Relaxed structures: amorphous SiO2/HfO2 with an oxide layer of 50% Gd and 50% Sr

Each slab has the added oxide between SiO2 below and HfO2 above. Learned potentials melted, quenched and relaxed it. DFT then relaxed only its middle, for up to 12 steps.

A slab (Gd4Hf24O106Si24Sr4), relaxed in r2SCAN:
162
Lattice="10.5 0 0 0 10.5 0 0 0 29" pbc="T T F"
O 6.974 1.133 5.181
O 1.548 0.157 5.405
O 4.211 0.313 5.362
O 9.504 0.503 5.371
O 8.792 3.213 5.371
Si 8.408 1.641 5.77
O 10.424 8.464 5.899
Si 5.689 0.572 6.032
O 9.564 5.928 6.019
Si 2.854 0.858 6.077
Si 0.152 10.073 6.065
O 3.076 2.492 6.152
Si 8.686 4.574 6.316
O 7.142 5.053 6.298
O 6.045 9.573 6.526
Si 9.586 7.378 6.796
O 4.683 4.481 6.915
O 8.088 7.968 6.895
O 5.433 1.809 7.068
Si 4.251 2.934 7.214
O 8.391 1.663 7.404
Si 5.97 5.375 7.361
O 5.741 6.997 7.441
Si 6.633 8.383 7.439
O 2.651 0.529 7.688
O 0.504 2.255 7.743
O 0.215 10.229 7.7
O 9.149 4.119 7.81
Si 9.465 2.589 8.206
Si 1.196 0.878 8.321
O 10.138 7.206 8.329
O 3.826 2.789 8.754
O 6.43 4.784 8.797
O 6.766 9.087 8.881
O 2.316 7.646 9.268
Si 0.691 7.466 9.523
O 9.049 2.275 9.746
O 6.3 1.916 9.754
O 1.373 1.114 9.89
Si 4.795 2.44 10.02
O 4.242 6.035 9.998
O 6.691 6.826 10.178
O 0.217 8.853 10.19
Si 5.782 5.392 10.333
Si 6.373 8.388 10.291
Si 3.54 7.433 10.359
O 4.718 8.549 10.509
Si 7.658 2.254 10.595
O 4.928 3.87 10.75
O 0.606 6.333 10.743
O 3.854 1.414 10.892
Si 2.294 1.056 11.237
O 7.551 3.693 11.31
O 7.266 9.092 11.448
Sr 2.62 4.289 11.588
Si 0.492 9.424 11.666
O 7.642 1.182 11.783
O 2.777 7.161 11.796
O 1.986 10.05 11.762
O 9.748 10.35 11.993
O 5.955 5.441 12.177
Si 1.215 6.799 12.232
O 1.798 2.091 12.343
Si 8.125 10.228 12.268
Si 6.971 4.238 12.735
O 0.447 8.153 12.712
O 1.249 5.641 13.296
O 5.968 3.06 13.411
O 8.161 4.764 13.739
O 8.02 9.927 13.812
O 3.286 3.921 13.864
Si 4.702 3.378 14.394
Sr 5.898 7.429 14.43
O 4.669 9.609 14.422
Gd 1.981 1.865 14.603
O 1.647 10.201 14.813
Sr 9.868 9.027 15.107
Sr 6.431 0.396 15.318
O 4.302 2.099 15.318
O 5.208 4.67 15.307
Gd 2.333 5.573 15.482
O 0.492 3.025 15.639
Gd 9.469 4.78 15.577
O 3.602 7.404 15.68
Hf 3.285 9.412 15.71
O 0.482 6.678 15.796
O 7.413 3.049 15.963
O 7.379 8.459 16.007
Si 6.534 4.381 16.244
O 7.429 5.703 16.198
O 2.245 1.059 17.186
O 4.737 9.458 17.303
O 9.339 1.095 17.48
O 2.265 3.742 17.463
O 6.062 1.208 17.629
O 2.171 8.828 17.578
O 9.565 8.8 17.572
Hf 0.606 2.347 17.733
Gd 4.085 2.309 17.746
O 9.382 3.663 17.651
O 5.868 3.987 17.681
O 2.354 6.287 17.672
O 9.375 6.276 17.658
Hf 7.696 7.475 17.655
O 5.737 6.772 17.809
Hf 7.748 2.255 18.041
Hf 0.578 7.387 17.952
Hf 3.952 7.564 18.007
Hf 2.306 10.204 19.113
Hf 5.762 10.214 19.061
Hf 9.382 10.157 19.076
O 0.616 0.8 19.21
Hf 2.338 4.851 19.192
Hf 9.306 4.944 19.224
O 4.012 0.786 19.34
Hf 5.765 5.21 19.304
O 7.418 8.773 19.273
O 7.672 0.752 19.423
O 0.59 6.011 19.444
O 7.593 6.031 19.391
O 0.642 3.45 19.534
O 3.983 6.13 19.511
O 7.644 3.492 19.619
O 4.067 3.613 19.595
O 0.596 8.749 19.609
O 4.054 8.771 19.629
O 2.317 4.637 21.245
O 5.829 4.635 21.248
O 9.325 4.636 21.248
O 2.321 9.884 21.24
O 5.829 9.884 21.242
O 9.324 9.885 21.241
O 2.32 2.107 21.44
O 5.825 2.107 21.437
O 9.322 2.108 21.443
O 2.324 7.356 21.441
O 5.822 7.355 21.437
O 9.321 7.356 21.441
Hf 0.571 3.223 21.732
Hf 4.072 3.221 21.724
Hf 7.574 3.225 21.73
Hf 0.571 8.47 21.722
Hf 4.073 8.471 21.725
Hf 7.572 8.473 21.723
Hf 2.321 0.632 22.827
Hf 5.824 0.636 22.827
Hf 9.322 0.633 22.828
Hf 2.321 5.885 22.832
Hf 5.822 5.887 22.831
Hf 9.321 5.886 22.834
O 4.073 1.78 23.25
O 0.574 4.589 23.208
O 4.069 4.59 23.196
O 7.577 4.59 23.206
O 0.574 9.836 23.197
O 4.073 9.839 23.196
O 7.575 9.839 23.198
O 0.571 1.778 23.258
O 7.572 1.782 23.257
O 0.571 7.032 23.255
O 4.074 7.033 23.258
O 7.568 7.034 23.255

A slab (Gd4Hf24O106Si24Sr4), relaxed in r2SCAN:
162
Lattice="10.5 0 0 0 10.5 0 0 0 29" pbc="T T F"
O 3.003 5.303 5.079
O 2.218 7.992 5.112
O 0.328 6.162 5.312
O 0.389 10.054 5.349
O 3.007 0.001 5.642
O 3.948 2.685 5.633
Si 1.937 6.441 5.617
O 8.006 0.011 5.77
O 9.13 8.247 5.838
Si 4.059 4.326 5.925
O 5.602 4.932 5.859
Si 1.809 9.397 5.874
O 8.254 5.712 6.077
Si 9.46 9.825 6.133
Si 9.542 6.713 6.19
Si 3.913 1.186 6.351
O 5.473 0.71 6.507
Si 6.841 5.403 6.856
Si 6.946 0.243 7.013
O 2.064 6.485 7.242
O 3.537 4.511 7.405
O 1.465 8.93 7.437
O 9.767 10.467 7.623
O 6.519 6.773 7.68
O 10.076 6.903 7.716
O 3.166 1.264 7.797
O 7.048 4.171 7.912
O 6.835 9.361 7.883
O 7.665 1.368 7.965
Si 1.074 7.456 8.077
Si 9.141 1.09 8.639
Si 2.577 4.248 8.664
O 0.982 4.452 8.687
Si 6.793 7.977 8.739
O 3.974 9.345 8.759
O 10.055 2.446 8.875
Si 3.567 0.291 9.094
Si 7.274 4.146 9.518
O 8.302 8.164 9.518
O 1.455 7.155 9.614
Si 10.306 3.796 9.749
O 8.834 4.545 9.772
O 3.265 3.722 9.935
O 8.834 0.336 10.043
O 4.648 1.171 10.02
O 2.161 0.456 10.064
O 6.217 5.197 10.137
O 5.908 7.788 10.062
O 6.898 2.716 10.199
Si 8.999 9.276 10.438
O 3.818 6.43 10.627
O 0.103 9.111 10.617
Si 5.423 6.425 10.781
Si 5.777 1.821 10.946
Si 2.375 7.109 10.949
Si 1.46 9.89 11.063
O 0.389 3.567 11.184
O 2.545 8.701 11.419
Sr 2.352 2.522 11.749
O 6.519 0.617 11.779
O 4.986 2.726 12.047
O 8.43 9.236 12.018
O 1.762 6.328 12.207
O 1.175 0.208 12.44
O 5.836 6.378 12.355
Si 7.084 9.946 12.711
O 5.877 8.885 12.963
Si 5.761 7.353 13.636
Sr 3.421 9.69 13.604
Si 4.937 2.964 13.673
O 4.026 4.277 13.925
Gd 10.053 9.967 13.868
Gd 2.621 5.883 14.098
O 7.742 10.381 14.101
O 3.921 1.733 14.182
O 1.256 8.604 14.227
O 6.428 2.87 14.271
O 4.262 7.398 14.337
O 6.877 7.093 14.768
O 9.812 1.232 15.104
O 0.822 6.4 15.544
O 5.011 10.178 15.604
Gd 7.434 1.579 15.668
Si 0.968 8.014 15.707
Sr 8.839 6.213 15.874
O 2.003 0.728 16.074
O 9.971 8.721 16.139
Hf 4.003 1.166 16.164
O 1.598 3.522 16.372
Hf 0.454 1.842 16.525
Sr 5.485 8.155 16.657
O 2.27 8.396 16.674
O 5.52 2.319 16.762
O 8.936 2.995 16.782
O 7.838 7.565 17.652
O 7.636 0.057 17.878
O 3.519 5.535 17.942
O 0.115 0.249 18.007
O 3.672 0.221 18.095
Gd 5.252 3.968 18.142
O 7.33 4.951 18.125
O 10.454 5.341 18.133
Hf 1.881 4.318 18.15
Hf 9.041 9.022 18.248
Hf 2.012 9.491 18.289
Hf 9.029 3.865 18.518
O 0.474 2.835 18.724
O 0.389 8.24 18.775
O 3.206 2.963 18.881
O 5.511 7.468 19.042
O 5.722 2.253 19.45
Hf 7.165 6.509 19.507
O 2.956 8.301 19.495
Hf 7.124 0.861 19.653
Hf 3.924 1.257 19.74
O 8.654 2.285 19.693
Hf 3.821 6.583 19.704
Hf 10.474 1.208 19.782
Hf 10.488 6.554 19.776
O 8.762 7.702 19.915
O 1.884 0.345 20.104
O 1.852 5.472 20.082
O 8.986 10.279 20.135
O 5.441 5.207 20.182
O 8.953 5.164 20.219
O 5.442 10.384 20.252
O 0.181 1.121 21.83
O 3.683 1.119 21.833
O 7.18 1.119 21.829
O 0.19 6.367 21.814
O 3.684 6.366 21.816
O 7.187 6.37 21.815
O 0.185 3.839 22.014
O 3.687 3.837 22.016
O 7.185 3.84 22.008
O 0.187 9.093 22.018
O 3.685 9.092 22.02
O 7.184 9.093 22.024
Hf 1.937 4.954 22.296
Hf 5.435 4.956 22.295
Hf 8.936 4.957 22.294
Hf 1.935 10.208 22.312
Hf 5.434 10.209 22.316
Hf 8.936 10.209 22.313
Hf 0.183 2.373 23.412
Hf 3.686 2.372 23.414
Hf 7.184 2.375 23.409
Hf 0.187 7.616 23.401
Hf 3.685 7.615 23.404
Hf 7.186 7.617 23.405
O 1.931 1.074 23.786
O 5.436 1.077 23.789
O 8.933 1.079 23.785
O 1.935 3.517 23.83
O 5.436 3.521 23.83
O 8.932 3.523 23.828
O 1.935 6.318 23.772
O 5.439 6.324 23.767
O 8.938 6.324 23.767
O 1.935 8.761 23.833
O 5.432 8.764 23.839
O 8.938 8.765 23.834

A slab (Gd4Hf24O106Si24Sr4), relaxed in r2SCAN:
162
Lattice="10.5 0 0 0 10.5 0 0 0 29" pbc="T T F"
O 2.867 2.865 5.328
O 5.545 3.432 5.294
O 0.218 3.483 5.29
O 0.972 0.906 5.426
O 7.656 1.917 5.363
O 0.403 8.743 5.483
O 8.999 10.304 5.483
O 10.279 6.094 5.6
O 8.203 4.44 5.699
Si 1.363 2.436 5.817
Si 7.058 3.302 5.911
O 2.228 7.192 6.013
Si 0.024 10.211 6.004
Si 9.795 4.607 6.05
Si 7.805 0.562 6.228
Si 4.264 2.882 6.174
Si 0.621 7.326 6.223
O 6.435 10.212 6.224
O 4.045 9.175 6.473
O 4.459 1.349 6.703
Si 3.308 7.849 7.021
Si 5.028 10.358 7.006
O 4.31 6.599 7.311
O 1.403 2.57 7.438
O 4.238 3.925 7.431
O 6.815 3.069 7.482
O 0.079 10.281 7.642
O 10.083 4.404 7.662
O 8.265 0.832 7.773
O 2.075 5.135 7.843
O 0.199 7.421 7.808
Si 3.682 5.298 8.065
Si 1.043 3.939 8.238
O 2.537 8.238 8.41
O 5.268 10.115 8.585
Si 9.358 0.05 8.694
Si 6.58 3.316 9.044
Si 1.114 7.926 9.072
O 8.689 9.136 9.109
O 6.413 4.912 9.298
O 5.294 2.561 9.721
O 3.653 5.382 9.659
O 7.848 2.796 9.942
O 1.308 4.061 9.895
O 9.997 0.802 9.987
O 1.145 6.654 10.085
O 0.905 9.171 10.094
Si 5.103 9.565 10.138
O 7.841 6.873 10.2
Si 2.171 5.413 10.39
O 4.117 8.314 10.542
Si 8.03 8.473 10.452
O 6.57 9.145 10.624
Si 6.808 5.727 10.66
Si 0.735 0.124 10.866
O 2.019 1.109 11.011
O 4.751 0.346 11.074
Si 5.031 1.935 11.206
O 5.519 6.288 11.409
Si 7.746 3.079 11.55
O 7.503 4.677 11.699
Si 4.156 7.103 11.711
O 8.874 8.776 11.747
O 2.819 5.993 11.798
O 3.798 2.571 12.03
O 6.431 2.191 12.072
O 0.418 10.35 12.395
Si 2.454 1.706 12.524
O 8.952 2.615 12.466
Sr 0.493 7.77 12.699
Gd 8.916 0.167 13.136
O 1.335 2.678 13.215
O 4.076 7.689 13.153
O 0.302 5.427 13.454
O 2.861 0.726 13.749
Hf 10.118 3.708 13.902
O 9.69 8.925 14.274
Sr 4.515 9.495 14.53
Sr 2.56 5.67 14.702
O 7.239 10.105 14.662
O 9.578 1.521 14.843
O 1.942 8.179 14.951
O 7.402 6.908 15.127
Gd 7.01 2.052 15.343
O 8.591 3.965 15.285
Gd 1.296 1.427 15.407
O 5.89 3.911 15.46
Hf 8.264 8.604 15.464
O 0.647 3.645 15.697
O 4.647 6.545 15.836
O 5.216 1.004 16.02
Hf 6.395 5.594 16.16
Si 1.06 8.556 16.224
O 0.38 10.042 16.409
O 10.349 7.464 16.485
Hf 9.567 3.645 17.005
O 2.648 1.409 17.252
O 8.02 1.977 17.428
O 2.603 5.735 17.448
O 4.751 9.048 17.359
O 2.143 8.521 17.52
O 8.46 8.994 17.477
Hf 4.351 0.464 17.637
O 8.051 5.31 17.59
Hf 3.986 7.191 17.565
O 0.027 2.039 17.73
Hf 9.486 0.289 17.863
O 0.062 4.988 18.217
O 5.769 6.427 18.228
Hf 9.538 6.761 18.152
O 5.786 0.712 18.931
O 5.943 3.634 18.989
O 0.463 10.329 19.095
Gd 1.688 1.836 19.195
Hf 1.833 5.486 19.195
Sr 6.634 8.925 19.193
Hf 7.136 2.071 19.309
O 0.561 7.239 19.332
Hf 6.965 5.22 19.411
Hf 1.722 8.909 19.48
O 3.104 0.02 19.622
O 8.435 0.371 19.61
O 3.195 7.188 19.633
O 8.418 3.715 19.716
O 2.68 3.763 19.681
O 8.242 7.019 19.672
O 4.997 1.928 21.28
O 10.248 1.929 21.282
O 4.999 5.43 21.282
O 10.249 5.429 21.283
O 4.999 8.928 21.283
O 10.249 8.928 21.282
O 2.47 1.927 21.477
O 7.721 1.926 21.476
O 2.47 5.425 21.477
O 7.721 5.425 21.478
O 2.471 8.924 21.478
O 7.72 8.925 21.477
Hf 3.583 0.176 21.765
Hf 8.834 0.176 21.764
Hf 3.584 3.675 21.765
Hf 8.836 3.675 21.766
Hf 3.585 7.175 21.767
Hf 8.835 7.176 21.766
Hf 0.998 1.924 22.866
Hf 6.247 1.924 22.866
Hf 0.998 5.424 22.868
Hf 6.249 5.424 22.867
Hf 0.999 8.922 22.867
Hf 6.248 8.924 22.866
O 4.952 0.179 23.238
O 10.203 0.178 23.239
O 4.953 3.678 23.238
O 10.202 3.678 23.24
O 4.952 7.178 23.241
O 10.202 7.179 23.242
O 2.144 0.174 23.288
O 7.394 0.174 23.288
O 2.144 3.674 23.291
O 7.394 3.674 23.29
O 2.143 7.172 23.29
O 7.393 7.173 23.289

A slab (Gd4Hf24O106Si24Sr4), relaxed in r2SCAN:
162
Lattice="10.5 0 0 0 10.5 0 0 0 29" pbc="T T F"
O 1.528 5.65 5.189
O 10.086 7.745 5.288
O 4.692 8.739 5.33
O 2.846 0.21 5.437
O 2.357 2.89 5.39
O 7.409 8.107 5.376
O 0.362 1.265 5.464
O 3.949 4.829 5.814
O 2.122 8.178 5.808
Si 2.369 4.428 5.944
Si 0.961 7.053 5.87
O 8.904 10.155 5.858
Si 1.901 1.433 5.952
Si 8.849 8.543 6.009
Si 3.306 9.261 6.036
O 8.444 2.309 6.089
O 6.804 4.389 6.102
Si 5.981 8.136 6.14
Si 9.491 1.085 6.309
Si 5.364 5.053 6.583
O 5.612 6.641 6.623
Si 8.04 3.655 6.913
O 9.398 4.539 7.165
O 1.598 4.3 7.399
O 0.579 6.617 7.387
O 6.166 9.104 7.448
O 1.927 1.31 7.585
O 8.875 8.168 7.583
O 3.611 9.394 7.636
O 9.86 1.13 7.897
Si 0.256 5.11 7.903
O 5.057 4.369 8.014
O 7.438 3.297 8.39
Si 4.966 9.235 8.527
Si 0.757 1.27 8.701
Si 6.082 3.842 9.137
Si 8.608 8.256 9.162
O 5.204 0.088 9.329
O 5.057 7.83 9.406
O 1.096 10.366 9.448
O 0.003 5.32 9.467
O 7.646 7.063 9.703
O 7.84 9.578 9.69
O 0.79 2.407 9.847
O 10.047 8.281 9.894
O 5.391 2.656 9.975
O 6.183 5.161 10.078
Si 6.109 6.84 10.215
Si 5.582 1.133 10.482
Si 0.298 9.548 10.574
O 7.096 1.05 11.045
Si 0.004 5.208 11.092
O 9.688 0.088 11.192
Si 8.088 10.262 11.158
Si 0.63 2.939 11.402
O 9.673 3.779 11.42
O 1.485 4.462 11.437
O 4.52 0.78 11.635
O 1.321 8.969 11.661
O 5.755 6.907 11.764
O 9.941 6.328 12.033
Sr 3.689 5.769 12.369
O 7.763 9.379 12.446
O 0.942 2.053 12.64
Sr 7.703 5.513 12.551
O 5.611 4.152 13.032
Si 4.189 0.392 13.153
Si 1.739 9.079 13.217
O 2.651 10.448 13.346
O 2.533 7.739 13.666
O 4.368 1.891 13.899
O 5.116 9.813 13.871
O 7.069 1.919 14.002
Si 5.743 2.88 13.968
O 0.505 9.261 14.26
Gd 7.245 9.75 14.475
Sr 0.495 1.355 14.837
O 6.546 7.524 15.293
Gd 0.515 7.423 15.51
O 5.739 3.288 15.579
O 8.89 5.963 15.581
Sr 4.064 8.224 15.585
O 8.712 0.573 15.67
O 2.331 6.271 15.93
Gd 3.805 1.997 16.136
Hf 7.529 2.139 16.051
O 9.237 3.245 16.082
Si 7.849 7.111 16.131
O 2.06 3.361 16.172
O 8.793 8.418 16.239
O 2.728 10.448 16.225
O 5.893 0.512 16.265
Hf 2.376 4.907 17.319
Hf 9.154 4.693 17.352
O 0.851 8.576 17.493
O 7.509 6.387 17.644
O 7.283 3.796 17.741
O 0.41 5.742 17.74
Gd 9.217 10.087 17.747
O 4.194 3.744 17.774
O 0.602 0.881 17.914
O 4.14 6.249 17.852
O 7.559 1.235 17.96
Hf 2.258 10.145 18.11
O 3.954 1.126 18.168
O 4.276 9.04 18.206
Hf 5.75 10.492 18.161
Hf 5.706 4.969 18.299
O 7.071 9.058 18.504
O 9.469 3.44 18.983
O 2.052 3.467 19.136
Hf 0.569 7.351 19.253
Hf 3.83 7.47 19.435
O 9.469 8.587 19.4
Hf 0.509 2.17 19.45
Hf 7.619 2.476 19.486
Hf 3.848 2.566 19.505
Hf 7.787 7.492 19.497
O 2.176 8.66 19.589
O 5.735 3.651 19.784
O 2.287 6.184 19.841
O 5.83 6.452 19.828
O 2.261 1.006 19.947
O 5.877 1.046 19.918
O 9.265 6.151 19.879
O 9.229 1.091 19.951
O 0.531 2.186 21.54
O 4.032 2.184 21.542
O 7.534 2.187 21.541
O 0.534 7.434 21.539
O 4.033 7.435 21.537
O 7.532 7.437 21.539
O 0.537 4.908 21.735
O 4.035 4.908 21.736
O 7.534 4.91 21.735
O 0.539 10.159 21.737
O 4.035 10.158 21.737
O 7.535 10.16 21.736
Hf 2.287 0.773 22.027
Hf 5.785 0.773 22.026
Hf 9.287 0.773 22.024
Hf 2.285 6.023 22.023
Hf 5.785 6.023 22.023
Hf 9.285 6.023 22.022
Hf 0.535 3.436 23.124
Hf 4.035 3.438 23.126
Hf 7.535 3.438 23.124
Hf 0.536 8.686 23.123
Hf 4.035 8.685 23.124
Hf 7.534 8.687 23.123
O 2.283 2.145 23.496
O 5.785 2.145 23.496
O 9.285 2.141 23.496
O 9.285 4.582 23.547
O 2.287 7.394 23.493
O 5.783 7.394 23.494
O 9.284 7.391 23.494
O 9.286 9.831 23.547
O 2.285 4.586 23.553
O 5.786 4.585 23.55
O 2.286 9.835 23.555
O 5.785 9.834 23.552

A slab (Gd4Hf24O106Si24Sr4), relaxed in r2SCAN:
162
Lattice="10.5 0 0 0 10.5 0 0 0 29" pbc="T T F"
O 2.196 9.582 5.099
O 3.457 1.497 5.239
O 4.907 9.695 5.258
O 2.229 6.995 5.384
O 3.56 4.339 5.482
O 10.252 8.343 5.615
Si 3.481 10.419 5.67
Si 1.383 8.343 5.818
O 7.583 8.795 5.87
Si 2.72 5.62 6.148
Si 3.714 2.834 6.168
Si 6.082 9.27 6.334
O 10.402 2.577 6.379
O 9.355 0.16 6.455
O 1.267 4.969 6.469
Si 9.071 9.065 6.526
O 5.261 2.635 6.689
O 6.335 0.138 7.15
Si 0.986 3.529 7.143
Si 9.438 1.567 7.235
O 5.471 8.047 7.198
O 2.467 2.821 7.265
O 3.37 10.364 7.31
O 7.912 2.169 7.388
O 3.667 6.087 7.395
O 1.453 8.596 7.424
Si 6.341 1.71 7.505
O 9.073 8.654 8.114
Si 4.519 7.212 8.207
Si 2.511 9.425 8.328
O 0.241 3.894 8.516
O 10.253 1.353 8.629
O 9.43 6.233 8.855
O 3.45 8.221 8.918
O 5.949 1.727 9.101
O 5.458 6.469 9.263
Si 9.083 7.724 9.391
O 1.735 10.306 9.388
Si 10.447 5.106 9.568
Si 0.782 1.041 9.893
O 1.149 6.013 10.234
O 7.641 7.798 10.19
O 10.313 8.257 10.286
O 1.649 2.265 10.425
O 4.376 10.329 10.462
Si 5.332 1.172 10.609
Si 6.222 6.978 10.601
Sr 7.169 3.446 10.813
O 9.73 4.255 10.796
O 10.376 0.462 11.13
O 4.61 2.545 11.091
Si 1.025 7.473 11.06
O 2.461 8.197 11.159
O 5.243 8.054 11.352
O 6.641 5.73 11.472
Si 3.89 9.052 11.452
O 6.633 1.022 11.559
Gd 2.811 3.046 12.18
Si 10.006 3.817 12.4
O 0.245 7.232 12.473
Sr 7.757 9.145 12.549
Si 10.378 0.778 12.742
O 0.275 2.416 12.833
O 0.76 4.753 12.891
O 3.659 9.627 12.889
O 8.52 3.745 12.974
O 8.888 0.591 13.26
O 0.998 0.019 13.595
O 3.586 1.747 13.732
Si 0.757 6.246 13.681
O 3.73 4.589 13.909
Sr 6.909 5.652 13.862
O 2.284 6.741 13.853
O 6.223 10.008 14.117
Gd 7.018 1.442 14.291
Hf 2.822 0.019 14.475
O 4.821 6.96 14.532
O 7.467 7.767 14.633
Si 3.505 6.038 14.652
O 6.282 3.513 15.015
O 10.399 6.058 14.97
Hf 5.753 8.61 15.358
Gd 4.001 2.977 15.555
O 3.886 9.39 15.612
Gd 10.277 2.969 15.848
O 8.57 1.267 15.871
O 2.131 1.5 15.944
O 8.571 4.347 16.122
O 5.482 1.307 16.161
O 3.007 5.683 16.186
Si 6.996 4.152 16.346
O 6.194 5.576 16.475
Sr 9.118 7.095 16.663
Si 8.92 0.671 17.341
O 6.675 8.47 17.348
O 1.024 8.259 17.353
O 1.066 3.558 17.504
O 10.265 1.532 17.57
O 6.732 3.256 17.671
O 9.19 9.603 17.743
O 3.869 2.844 17.786
Hf 2.151 6.715 17.771
Hf 1.902 1.578 18.008
O 4.016 7.637 17.95
Hf 5.488 1.434 18.124
Hf 5.878 6.695 18.154
O 3.61 0.363 18.268
O 7.603 0.805 18.333
O 0.229 6.046 18.393
O 7.712 5.931 18.644
Hf 0.366 8.949 19.122
O 1.173 0.158 19.154
O 2.464 5.34 19.244
Hf 7.402 9.342 19.17
Hf 0.513 4.335 19.26
Hf 3.971 9.191 19.297
Hf 3.848 3.969 19.433
Hf 7.319 4.181 19.404
O 5.366 5.227 19.357
O 5.662 10.379 19.437
O 9.173 3.437 19.66
O 2.17 8.087 19.749
O 2.085 2.792 19.803
O 5.782 7.994 19.8
O 9.041 8.275 19.843
O 5.622 2.736 19.853
O 0.381 9.287 21.439
O 3.877 9.286 21.438
O 7.38 9.287 21.441
O 0.381 4.039 21.457
O 3.88 4.038 21.458
O 7.383 4.04 21.457
O 0.383 1.516 21.648
O 3.885 1.513 21.647
O 7.384 1.516 21.649
O 0.381 6.761 21.64
O 3.882 6.761 21.642
O 7.382 6.761 21.64
Hf 2.134 2.63 21.943
Hf 5.633 2.63 21.944
Hf 9.133 2.632 21.943
Hf 2.132 7.878 21.923
Hf 5.633 7.878 21.923
Hf 9.133 7.877 21.924
Hf 0.383 0.041 23.026
Hf 3.883 0.04 23.026
Hf 7.384 0.041 23.028
Hf 0.382 5.297 23.036
Hf 3.882 5.298 23.037
Hf 7.381 5.298 23.038
O 2.13 4.006 23.412
O 5.632 4.006 23.412
O 9.131 4.006 23.412
O 2.133 9.253 23.392
O 5.631 9.252 23.39
O 9.135 9.251 23.391
O 2.134 1.191 23.463
O 5.635 1.19 23.465
O 9.133 1.19 23.465
O 2.131 6.447 23.457
O 5.632 6.448 23.459
O 9.132 6.447 23.458

A slab (Gd4Hf24O106Si24Sr4), relaxed in r2SCAN:
162
Lattice="10.5 0 0 0 10.5 0 0 0 29" pbc="T T F"
O 2.8 1.732 5.047
O 3.78 4.45 5.141
O 2.109 9.531 5.28
O 5.702 6.305 5.396
O 2.849 6.98 5.472
Si 3.501 2.99 5.83
Si 4.111 5.93 5.791
O 8.087 7.658 5.866
Si 2.239 0.499 5.978
Si 1.842 8.138 6.121
O 0.204 7.961 6.178
O 4.866 2.257 6.32
O 8.111 5.045 6.268
Si 7.133 6.383 6.268
O 0.777 1.049 6.405
O 9.102 10.183 6.383
Si 9.228 8.556 6.635
O 8.94 2.442 6.693
Si 9.775 1.052 6.992
O 2.535 3.349 7.094
O 3.264 0.193 7.259
Si 8.142 3.76 7.293
O 4.159 5.885 7.415
O 6.579 3.515 7.571
O 2.259 8.384 7.69
Si 5.511 2.351 7.794
O 6.653 6.576 7.81
O 4.837 8.443 7.824
O 8.918 8.432 8.226
Si 3.508 9.333 8.153
Si 5.133 6.892 8.258
O 6.283 1.079 8.44
O 9.939 0.973 8.612
Si 2.794 3.078 8.663
O 8.663 4.085 8.804
O 4.367 2.756 8.863
O 0.632 6.862 9.1
O 2.478 4.641 9.264
Si 9.71 7.637 9.418
O 1.778 2.19 9.51
O 3.627 9.435 9.782
Si 1.356 5.609 9.918
O 4.975 7.085 9.863
Si 9.793 0.042 9.993
Si 6.68 0.623 10.004
O 8.753 6.491 10.012
Si 9.042 4.889 10.129
O 6.199 9.577 10.088
O 0.116 4.67 10.318
O 8.29 0.52 10.434
O 9.838 8.922 10.38
Si 4.927 8.64 10.472
O 0.662 0.324 10.805
Si 0.999 1.909 10.95
O 6.222 1.694 11.107
O 1.885 6.236 11.313
O 8.126 4.455 11.389
O 10.097 2.47 11.457
O 2.19 2.155 12.061
O 4.952 8.512 12.069
O 6.737 6.576 12.297
Gd 8.061 2.167 12.482
Sr 4.875 3.149 12.663
Si 7.763 5.404 12.742
Si 2.128 5.699 12.818
O 3.677 5.346 13.058
Si 6.077 7.845 13.095
O 1.264 4.298 13.201
O 9.113 5.969 13.414
Si 1.807 2.75 13.54
O 6.97 4.261 13.535
O 7.278 8.803 13.568
Sr 9.682 8.325 13.834
O 9.014 0.644 13.928
O 1.694 6.743 13.977
O 6.495 1.832 14.152
O 0.67 1.944 14.319
O 3.191 2.745 14.34
O 5.211 7.415 14.386
O 9.068 3.257 14.869
Si 9.675 1.725 14.954
Hf 3.83 6.143 15.02
Gd 0.01 5.111 15.12
Sr 6.838 10.338 15.338
O 4.902 4.569 15.482
Gd 6.77 3.348 15.694
O 2.225 4.894 15.838
O 9.854 6.976 16.037
O 9.24 1.217 16.426
Hf 3.392 3.244 16.361
O 1.934 1.921 16.492
O 5.032 2.014 16.591
O 3.989 7.071 16.852
O 10.306 4.826 17.794
O 6.905 5.071 17.829
Sr 1.832 6.259 17.808
Gd 8.715 6.483 17.858
O 6.85 7.738 17.877
O 7.213 2.434 17.984
O 3.893 4.745 17.963
Hf 1.792 0.94 18.111
O 0.117 10.202 18.056
O 3.63 10.312 18.058
O 7.008 10.446 18.076
Hf 5.327 6.406 18.178
Hf 5.341 1.264 18.432
Hf 8.919 1.257 18.452
O 3.277 2.276 18.681
O 0.339 2.183 18.796
O 8.948 8.038 19.414
O 1.8 8.058 19.379
Hf 7.116 3.878 19.542
Hf 7.018 9.023 19.472
Hf 10.408 3.969 19.588
O 5.059 7.892 19.566
Hf 3.726 3.884 19.712
Hf 0.097 9.126 19.691
Hf 3.506 9.163 19.668
O 5.457 2.703 19.835
O 8.749 2.73 19.873
O 1.819 4.82 19.986
O 8.761 5.242 20.031
O 1.838 0.019 20.134
O 5.35 5.259 20.051
O 5.32 10.411 20.092
O 8.808 10.47 20.068
O 0.062 4.052 21.74
O 3.563 4.051 21.736
O 7.063 4.05 21.738
O 0.061 9.302 21.736
O 3.563 9.3 21.737
O 7.062 9.301 21.738
O 0.062 1.328 21.934
O 3.563 1.327 21.933
O 7.063 1.328 21.934
O 0.064 6.58 21.93
O 3.563 6.578 21.934
O 7.064 6.577 21.934
Hf 1.812 0.215 22.219
Hf 5.313 0.215 22.221
Hf 8.812 0.216 22.221
Hf 1.812 5.466 22.222
Hf 5.313 5.465 22.222
Hf 8.813 5.465 22.221
Hf 0.063 2.801 23.322
Hf 3.563 2.801 23.32
Hf 7.063 2.803 23.322
Hf 0.063 8.05 23.32
Hf 3.563 8.051 23.321
Hf 7.064 8.05 23.321
O 1.812 1.655 23.744
O 5.313 1.655 23.746
O 8.813 1.657 23.746
O 1.816 4.096 23.694
O 5.309 4.096 23.695
O 8.81 4.097 23.696
O 1.812 6.905 23.746
O 5.314 6.905 23.746
O 8.815 6.905 23.746
O 1.811 9.346 23.692
O 5.312 9.345 23.694
O 8.811 9.346 23.694
